Relaxed surfaces of Mo3Al (Pm-3n)

Miller indices refer to the conventional cell with roughly a = 4.9 Å. A slab's termination, or an adsorbate's site, needn't be the most stable one. Unless it was free, the lattice is the bulk crystal's, which may come from another functional.

A (100) slab (12 Al and 36 Mo atoms), relaxed in PBEsol:
48
Lattice="6.9572 0 0 0 6.9572 0 0 0 29.3384" pbc="T T F"
Mo 1.739 1.739 7.464
Al 6.888 3.548 8.385
Al 3.548 6.888 8.385
Mo 6.131 0.938 8.668
Mo 4.304 2.541 8.668
Mo 2.541 4.304 8.668
Mo 0.938 6.131 8.668
Mo 5.218 5.218 9.636
Mo 1.739 1.739 9.748
Mo 4.324 0.879 10.972
Mo 6.112 2.6 10.972
Al 3.495 3.495 11.019
Mo 0.879 4.324 10.972
Mo 2.6 6.112 10.972
Al 6.94 6.94 11.019
Mo 1.739 1.739 12.245
Mo 5.218 5.218 12.166
Mo 6.081 0.868 13.448
Mo 4.355 2.611 13.448
Al 6.953 3.482 13.432
Mo 2.611 4.355 13.448
Mo 0.868 6.081 13.448
Al 3.482 6.953 13.432
Mo 1.739 1.739 14.678
Mo 5.218 5.218 14.66
Al 0.004 0.004 15.907
Mo 4.346 0.876 15.891
Mo 6.089 2.603 15.891
Al 3.475 3.475 15.907
Mo 0.876 4.346 15.891
Mo 2.603 6.089 15.891
Mo 5.218 5.218 17.094
Mo 1.739 1.739 17.173
Al 3.462 0.017 18.319
Al 0.017 3.462 18.319
Mo 6.078 0.845 18.367
Mo 4.358 2.634 18.367
Mo 2.634 4.358 18.367
Mo 0.845 6.078 18.367
Mo 5.218 5.218 19.59
Mo 1.739 1.739 19.703
Mo 4.417 0.826 20.671
Mo 6.019 2.653 20.671
Mo 0.826 4.417 20.671
Mo 2.653 6.019 20.671
Al 0.069 0.069 20.954
Al 3.409 3.409 20.954
Mo 5.218 5.218 21.875

A (100) slab (6 Al and 18 Mo atoms), relaxed in PBEsol with the first 8 atoms held:
24
Lattice="4.9195 0 0 0 4.9195 0 0 0 28.1085" pbc="T T F"
Mo 0 2.46 12.209
Mo 1.23 0 13.439
Mo 3.69 0 13.439
Al 2.46 2.46 13.439
Mo 0 2.46 14.669
Al 0 0 15.899
Mo 2.46 1.23 15.899
Mo 2.46 3.69 15.899
Mo 0 2.46 7.441
Al 2.46 2.46 8.376
Mo 1.227 0 8.574
Mo 3.692 0 8.574
Mo 0 2.46 9.735
Mo 2.46 1.236 10.948
Mo 2.46 3.683 10.948
Al 0 0 10.985
Mo 0 2.46 17.165
Al 2.46 2.46 18.314
Mo 1.22 0 18.354
Mo 3.7 0 18.354
Mo 0 2.46 19.688
Mo 2.46 1.208 20.627
Mo 2.46 3.711 20.627
Al 0 0 20.907

A (211) slab (12 Al and 36 Mo atoms), relaxed in PBEsol:
48
Lattice="6.9572 0 0 0 8.5208 0 0 0 25.626" pbc="T T F"
Mo 2.486 3.621 7.525
Mo 4.471 7.882 7.525
Al 6.867 2.771 7.714
Al 0.09 7.032 7.714
Mo 1.873 0.686 7.826
Mo 5.084 4.947 7.826
Mo 4.205 2.216 8.365
Mo 2.752 6.477 8.365
Mo 6.041 0.677 9.242
Mo 0.916 4.938 9.242
Mo 1.691 2.105 9.765
Mo 5.266 6.365 9.765
Al 3.475 0.025 9.884
Al 3.482 4.285 9.884
Mo 6.11 3.555 10.293
Mo 0.847 7.816 10.293
Mo 4.343 2.149 11.296
Mo 2.615 6.41 11.296
Al 6.94 1.4 11.786
Mo 1.728 3.531 11.825
Al 0.017 5.661 11.786
Mo 5.229 7.792 11.825
Mo 2.598 0.733 12.331
Mo 4.359 4.993 12.331
Mo 6.076 3.528 13.295
Mo 0.881 7.788 13.295
Mo 5.206 0.729 13.801
Al 3.462 2.86 13.84
Mo 1.751 4.989 13.801
Al 3.495 7.12 13.84
Mo 0.864 2.111 14.33
Mo 6.093 6.371 14.33
Mo 2.632 0.705 15.333
Mo 4.325 4.965 15.333
Al 6.954 4.236 15.742
Al 0.004 8.496 15.742
Mo 5.17 2.156 15.861
Mo 1.788 6.416 15.861
Mo 2.563 3.583 16.384
Mo 4.395 7.843 16.384
Mo 0.727 2.044 17.261
Mo 6.23 6.305 17.261
Mo 5.352 3.574 17.8
Mo 1.606 7.834 17.8
Al 3.389 1.489 17.912
Al 3.569 5.75 17.912
Mo 5.964 0.639 18.101
Mo 0.993 4.9 18.101

A (210) slab (20 Al and 60 Mo atoms), relaxed in PBEsol:
80
Lattice="4.9195 0 0 0 22.0005 0 0 0 25.5803" pbc="T T F"
Al 0 21.979 7.386
Mo 0 4.524 8.051
Mo 0 15.499 8.052
Al 2.46 3.239 8.209
Al 2.46 14.255 8.168
Mo 2.46 0.402 8.432
Mo 2.46 5.96 8.473
Mo 2.46 11.428 8.483
Mo 2.46 16.982 8.455
Mo 1.22 19.859 8.54
Mo 3.699 19.859 8.54
Mo 1.24 8.815 8.55
Mo 3.68 8.815 8.55
Mo 0 2.264 8.948
Mo 0 13.315 8.959
Al 0 6.655 9.477
Al 0 17.656 9.478
Mo 0 11.012 9.868
Mo 0 0.026 10.078
Mo 2.46 1.665 10.529
Mo 2.46 12.68 10.511
Mo 1.238 4.409 10.56
Mo 3.681 4.409 10.56
Mo 2.46 7.13 10.599
Al 2.46 9.921 10.647
Mo 1.236 15.407 10.559
Mo 3.683 15.407 10.559
Mo 2.46 18.119 10.605
Al 2.46 20.905 10.663
Mo 0 8.837 11.138
Mo 0 19.818 11.168
Al 0 2.214 11.686
Al 0 13.176 11.653
Mo 0 6.608 12.238
Mo 0 17.61 12.252
Mo 1.224 0.004 12.796
Mo 3.695 0.004 12.796
Mo 2.46 2.743 12.762
Al 2.46 5.5 12.79
Mo 2.46 8.257 12.818
Mo 1.224 10.997 12.784
Mo 3.695 10.997 12.784
Mo 2.46 13.749 12.764
Al 2.46 16.5 12.79
Mo 2.46 19.252 12.817
Mo 0 4.392 13.342
Mo 0 15.391 13.329
Al 0 8.786 13.894
Al 0 19.825 13.928
Mo 0 2.163 14.442
Mo 0 13.183 14.412
Al 2.46 1.079 14.933
Al 2.46 12.095 14.917
Mo 2.46 3.87 14.981
Mo 1.238 6.591 15.02
Mo 3.681 6.591 15.02
Mo 2.46 14.882 14.975
Mo 1.236 17.594 15.021
Mo 3.683 17.594 15.021
Mo 2.46 9.335 15.051
Mo 2.46 20.321 15.069
Mo 0 10.974 15.502
Mo 0 21.989 15.712
Al 0 4.345 16.103
Al 0 15.345 16.102
Mo 0 8.736 16.633
Mo 0 19.686 16.621
Mo 1.24 2.185 17.03
Mo 3.68 2.185 17.03
Mo 1.22 13.142 17.04
Mo 3.699 13.142 17.04
Mo 2.46 5.041 17.108
Mo 2.46 10.599 17.148
Mo 2.46 16.019 17.125
Mo 2.46 21.573 17.097
Al 2.46 7.762 17.371
Al 2.46 18.746 17.413
Mo 0 6.477 17.529
Mo 0 17.502 17.528
Al 0 11.022 18.194

A (110) slab (6 Al and 18 Mo atoms), relaxed in PBEsol with the first 8 atoms held:
24
Lattice="4.9195 0 0 0 6.9572 0 0 0 24.1461" pbc="T T F"
Al 2.46 0 10.769
Al 0 3.479 10.769
Mo 2.46 4.348 11.638
Mo 0 6.088 11.638
Mo 1.23 1.739 12.508
Mo 3.69 1.739 12.508
Mo 0 4.348 13.378
Mo 2.46 6.088 13.378
Al 0 0.029 7.385
Al 2.46 3.45 7.385
Mo 2.46 0.831 8.174
Mo 0 2.647 8.174
Mo 1.23 5.218 9.073
Mo 3.69 5.218 9.073
Mo 0 0.928 9.892
Mo 2.46 2.551 9.892
Al 0 0.029 14.206
Al 2.46 3.449 14.206
Mo 2.46 0.883 15.245
Mo 0 2.596 15.245
Mo 1.23 5.218 15.846
Mo 3.69 5.218 15.846
Mo 0 0.728 16.729
Mo 2.46 2.75 16.729

A (111) slab (16 Al and 48 Mo atoms), relaxed in PBEsol:
64
Lattice="6.9572 0 0 0 12.0502 0 0 0 25.941" pbc="T T F"
Al 0.022 12.04 7.383
Mo 2.767 0.504 8.161
Mo 5.159 2.108 8.153
Mo 2.521 3.369 8.185
Mo 6.236 6.531 8.182
Mo 1.644 8.199 8.19
Mo 6.038 9.405 8.159
Al 6.935 4.022 8.647
Al 3.505 10.035 8.676
Mo 5.205 0.072 9.376
Mo 0.966 1.509 9.375
Mo 4.252 4.5 9.355
Mo 1.732 6.119 9.364
Mo 4.398 7.457 9.359
Mo 0.83 10.474 9.389
Al 3.491 2.024 10.246
Al 6.945 8.019 10.255
Mo 6.101 2.533 10.815
Mo 1.702 4.037 10.822
Mo 6.078 5.49 10.823
Mo 2.639 8.543 10.833
Mo 5.209 10.045 10.829
Mo 2.622 11.531 10.825
Al 0.006 0.006 11.508
Al 3.473 6.021 11.521
Mo 4.358 0.481 12.276
Mo 1.721 2.015 12.273
Mo 4.358 3.528 12.275
Mo 0.869 6.509 12.273
Mo 5.2 8.039 12.275
Mo 0.889 9.551 12.276
Al 6.953 4.016 12.969
Al 3.482 10.042 12.972
Mo 6.078 1.527 13.665
Mo 2.59 4.507 13.665
Mo 5.236 6.019 13.666
Mo 2.61 7.549 13.668
Mo 6.078 10.53 13.666
Mo 1.758 12.044 13.668
Al 3.472 2.002 14.433
Al 0.006 8.038 14.42
Mo 0.856 2.528 15.116
Mo 5.227 4.013 15.112
Mo 0.84 5.516 15.108
Mo 4.357 8.569 15.118
Mo 1.776 10.022 15.119
Mo 4.335 11.526 15.126
Al 3.491 6.04 15.686
Al 6.945 12.034 15.695
Mo 2.513 0.499 16.566
Mo 5.231 1.937 16.565
Mo 2.648 3.584 16.552
Mo 6.038 6.602 16.582
Mo 1.746 7.94 16.577
Mo 6.184 9.558 16.586
Al 6.931 4.023 17.265
Al 3.501 10.036 17.294
Mo 0.711 1.504 17.78
Mo 4.398 4.653 17.782
Mo 1.835 5.86 17.751
Mo 4.199 7.527 17.759
Mo 0.958 10.69 17.756
Mo 5.277 11.951 17.788
Al 3.457 2.019 18.558

A (310) slab (28 Al and 84 Mo atoms), relaxed in PBEsol:
112
Lattice="4.9195 0 0 0 31.1134 0 0 0 25.4697" pbc="T T F"
Mo 1.238 28.775 7.589
Mo 3.682 28.775 7.589
Mo 2.46 16.098 7.742
Mo 2.46 0.238 7.818
Al 2.46 3.064 7.863
Mo 0 4.307 7.903
Al 2.46 18.739 7.871
Mo 0 19.947 7.898
Al 0 10.807 8.078
Al 0 26.409 8.07
Mo 0 2.029 8.526
Mo 2.46 5.721 8.495
Mo 0 17.635 8.481
Mo 2.46 21.354 8.528
Mo 1.221 8.558 8.962
Mo 3.698 8.558 8.962
Mo 1.232 24.182 9.063
Mo 3.688 24.182 9.063
Mo 2.46 11.102 9.185
Mo 0 15.266 9.17
Mo 2.46 26.807 9.217
Mo 0 30.753 9.151
Al 2.46 13.947 9.343
Al 0 6.249 9.599
Al 0 21.865 9.632
Al 2.46 29.564 9.78
Mo 0 12.856 9.899
Mo 2.46 16.77 9.942
Mo 2.46 1.201 9.99
Mo 0 28.404 10.103
Mo 1.236 3.883 10.383
Mo 3.683 3.883 10.383
Mo 1.238 19.486 10.376
Mo 3.682 19.486 10.376
Mo 2.46 6.563 10.775
Mo 0 10.507 10.757
Mo 2.46 22.174 10.815
Mo 0 26.081 10.882
Al 0 17.141 11.137
Al 0 1.533 11.184
Al 2.46 9.319 11.198
Al 2.46 24.939 11.323
Mo 2.46 12.071 11.423
Mo 0 8.167 11.553
Mo 0 23.742 11.642
Mo 2.46 27.62 11.654
Mo 1.235 14.777 11.807
Mo 3.685 14.777 11.807
Mo 1.221 30.33 12.024
Mo 3.699 30.33 12.024
Mo 0 5.836 12.34
Mo 2.46 17.524 12.312
Mo 2.46 1.949 12.358
Mo 0 21.396 12.356
Al 0 12.464 12.639
Al 2.46 4.667 12.735
Al 2.46 20.224 12.735
Al 0 27.983 12.83
Mo 0 3.498 13.13
Mo 2.46 7.385 13.112
Mo 0 19.052 13.114
Mo 2.46 22.924 13.158
Mo 1.221 10.118 13.445
Mo 3.699 10.118 13.445
Mo 1.235 25.67 13.663
Mo 3.685 25.67 13.663
Mo 2.46 12.827 13.816
Mo 0 16.706 13.828
Mo 0 1.167 13.917
Mo 2.46 28.376 14.047
Al 2.46 15.508 14.146
Al 2.46 0.015 14.272
Al 0 7.801 14.286
Al 0 23.306 14.333
Mo 0 14.367 14.588
Mo 2.46 2.771 14.695
Mo 2.46 18.273 14.654
Mo 0 29.94 14.713
Mo 1.236 5.451 15.087
Mo 3.683 5.451 15.087
Mo 1.238 20.961 15.094
Mo 3.682 20.961 15.094
Mo 0 12.043 15.367
Mo 2.46 8.133 15.48
Mo 2.46 23.678 15.527
Mo 0 27.592 15.571
Al 2.46 10.884 15.69
Al 0 18.583 15.838
Al 0 3.085 15.87
Al 2.46 26.5 16.127
Mo 0 9.694 16.319
Mo 2.46 13.641 16.252
Mo 0 25.182 16.3
Mo 2.46 29.346 16.284
Mo 1.232 16.265 16.406
Mo 3.688 16.265 16.406
Mo 1.221 0.776 16.508
Mo 3.698 0.776 16.508
Mo 0 7.305 16.944
Mo 2.46 19.093 16.942
Mo 2.46 3.613 16.975
Mo 0 22.813 16.989
Al 0 14.038 17.4
Al 0 29.641 17.392
Mo 0 5.027 17.566
Al 2.46 6.27 17.607
Mo 0 20.501 17.571
Al 2.46 21.708 17.598
Mo 2.46 9.096 17.651
Mo 2.46 24.349 17.728
Mo 1.238 11.672 17.881
Mo 3.682 11.672 17.881

A (221) slab (28 Al and 84 Mo atoms), relaxed in PBEsol:
112
Lattice="11.0003 0 0 -4.4001 13.2003 0 0 0 26.0588" pbc="T T F"
Al 1.122 0.357 7.378
Mo 5.527 12.094 7.502
Mo 8.008 5.59 7.575
Mo 7.663 0.662 7.956
Mo 5.504 7.228 7.959
Al 2.236 4.405 8.103
Mo -2.82 10.935 8.146
Al -0.045 11.01 8.105
Mo -0.508 4.238 8.198
Mo 5.228 4.448 8.223
Mo 2.932 10.977 8.24
Mo 9.79 1.407 8.607
Mo 7.584 8.054 8.625
Al 5.453 1.844 8.877
Mo 7.704 3.554 8.854
Mo 0.996 6.761 8.938
Al 3.243 8.389 8.868
Mo 5.497 10.149 8.874
Mo 3.26 0.233 8.958
Mo 1.035 2.206 9.389
Mo -1.154 8.766 9.403
Mo 3.9 5.821 9.7
Mo -1.585 5.862 9.678
Mo 1.672 12.418 9.675
Mo -3.834 12.426 9.763
Al 6.67 5.861 9.887
Al 4.415 12.448 9.889
Mo 3.28 2.903 10.136
Mo 1.055 9.507 10.106
Mo 1.117 4.985 10.538
Mo -1.12 11.589 10.522
Mo 7.658 1.653 10.575
Al 9.865 3.307 10.603
Mo 5.455 8.255 10.566
Al 7.68 9.888 10.597
Mo 5.495 3.654 10.966
Mo 3.286 10.224 10.967
Mo 2.759 7.329 11.35
Al 2.2 0.74 11.4
Mo 4.962 0.738 11.352
Mo 10.459 0.744 11.414
Al 0.012 7.335 11.405
Mo 8.282 7.337 11.422
Mo 7.708 4.38 11.835
Mo 5.498 10.976 11.828
Mo 1.106 3.116 12.207
Al 3.305 4.77 12.179
Mo 5.498 6.437 12.23
Mo -1.098 9.72 12.195
Al 1.092 11.368 12.162
Mo 3.282 13.035 12.237
Mo -1.098 5.139 12.637
Mo -3.308 11.734 12.627
Mo 3.855 2.214 13.002
Al 6.6 2.2 13.029
Mo 1.649 8.812 13
Al 4.4 8.8 13.029
Mo 9.345 2.186 13.057
Mo 7.152 8.788 13.059
Mo 1.108 5.867 13.432
Mo -1.102 12.461 13.422
Mo 5.519 4.566 13.822
Mo 3.302 11.163 13.828
Mo 1.095 1.284 13.852
Al 7.708 6.232 13.897
Mo -1.103 7.881 13.864
Al 5.495 12.83 13.88
Mo 5.493 0.02 14.223
Mo 3.302 6.625 14.231
Mo 2.741 3.656 14.645
Mo 0.518 10.263 14.636
Al 0 3.66 14.659
Mo 8.239 3.663 14.707
Al -2.212 10.266 14.654
Mo 6.041 10.272 14.709
Mo 7.705 0.747 15.093
Mo 5.514 7.377 15.092
Al 3.335 1.093 15.456
Mo 5.542 2.747 15.484
Mo -1.08 6.011 15.537
Al 1.12 7.712 15.462
Mo 3.345 9.345 15.492
Mo -3.317 12.616 15.521
Mo 9.921 1.497 15.923
Mo 7.746 8.093 15.953
Al 4.385 5.153 16.17
Al 2.13 11.739 16.171
Mo 1.634 5.175 16.296
Mo 7.128 5.182 16.384
Mo -0.615 11.739 16.38
Mo 4.9 11.78 16.359
Mo 1.165 2.195 16.669
Mo -1.046 8.834 16.655
Mo -1.06 4.167 17.101
Mo -3.196 10.84 17.121
Mo 5.496 0.846 17.205
Al 7.747 2.556 17.182
Mo 3.303 7.451 17.185
Al 5.557 9.211 17.191
Mo 1.216 9.546 17.434
Mo 3.411 2.993 17.451
Mo 5.868 6.623 17.819
Mo 3.573 13.152 17.836
Mo 2.708 0.162 17.861
Mo 0.619 6.665 17.912
Al -2.155 6.591 17.954
Al 6.564 13.196 17.956
Mo 5.537 3.738 18.103
Mo 3.296 10.373 18.1
Mo 0.792 12.011 18.484
Mo 3.273 5.506 18.556
Al 1.078 4.043 18.681

A (321) slab (16 Al and 48 Mo atoms), relaxed in PBEsol with the first 24 atoms held:
64
Lattice="8.5208 0 0 2.8403 10.6273 0 0 0 24.7696" pbc="T T F"
Mo 4.97 5.503 10.906
Mo 3.55 8.16 10.906
Mo 7.811 1.898 11.234
Mo 9.231 7.211 11.234
Al 5.681 9.868 11.234
Al 9.941 9.868 11.234
Mo 4.97 0.949 11.563
Mo 3.55 3.606 11.563
Mo 2.13 1.708 12.22
Mo 9.231 4.365 12.22
Mo 6.391 3.416 12.549
Al 2.84 6.073 12.549
Al 7.101 6.073 12.549
Mo 7.811 8.73 12.549
Mo 4.97 7.781 12.878
Mo 3.55 10.437 12.878
Mo 6.391 0.569 13.535
Mo 10.651 8.54 13.535
Al 4.26 2.277 13.864
Al 8.521 2.277 13.864
Mo 4.97 4.934 13.864
Mo 6.391 10.248 13.864
Mo 2.13 3.985 14.193
Mo 9.231 6.642 14.193
Al 4.186 0.003 7.299
Al 0.051 0.147 7.4
Mo 5.041 2.545 7.477
Mo 6.443 7.856 7.584
Mo 2.145 1.892 7.655
Mo 9.36 4.359 7.812
Mo 6.325 5.149 8.307
Mo 7.872 2.606 8.351
Al 4.135 6.806 8.488
Mo 3.645 4.03 8.627
Al 8.618 6.833 8.59
Mo 4.976 9.426 8.626
Mo 6.414 0.631 8.97
Mo 10.599 8.686 8.966
Mo 3.515 1.311 9.571
Mo 7.844 9.291 9.558
Mo 2.129 5.652 9.905
Mo 0.739 0.362 9.958
Al 1.425 3.026 9.987
Al 5.695 3.043 9.972
Mo 7.784 4.788 10.241
Mo 6.386 7.387 10.224
Mo 7.853 4.723 14.928
Mo 6.41 7.354 14.853
Al 4.237 9.134 15.077
Mo 3.546 6.505 15.231
Al 8.497 9.147 15.201
Mo 2.12 1.197 15.277
Mo 6.383 2.76 15.434
Mo 7.855 0.205 15.577
Mo 4.892 0.953 16.065
Mo 3.553 3.47 16.102
Mo 9.116 2.721 16.401
Mo 10.582 8.109 16.366
Al 5.715 5.179 16.557
Al 1.541 5.315 16.596
Mo 7.901 6.981 16.663
Mo 6.278 9.605 16.693
Mo 4.974 7.695 17.145
Mo 3.863 10.543 17.255
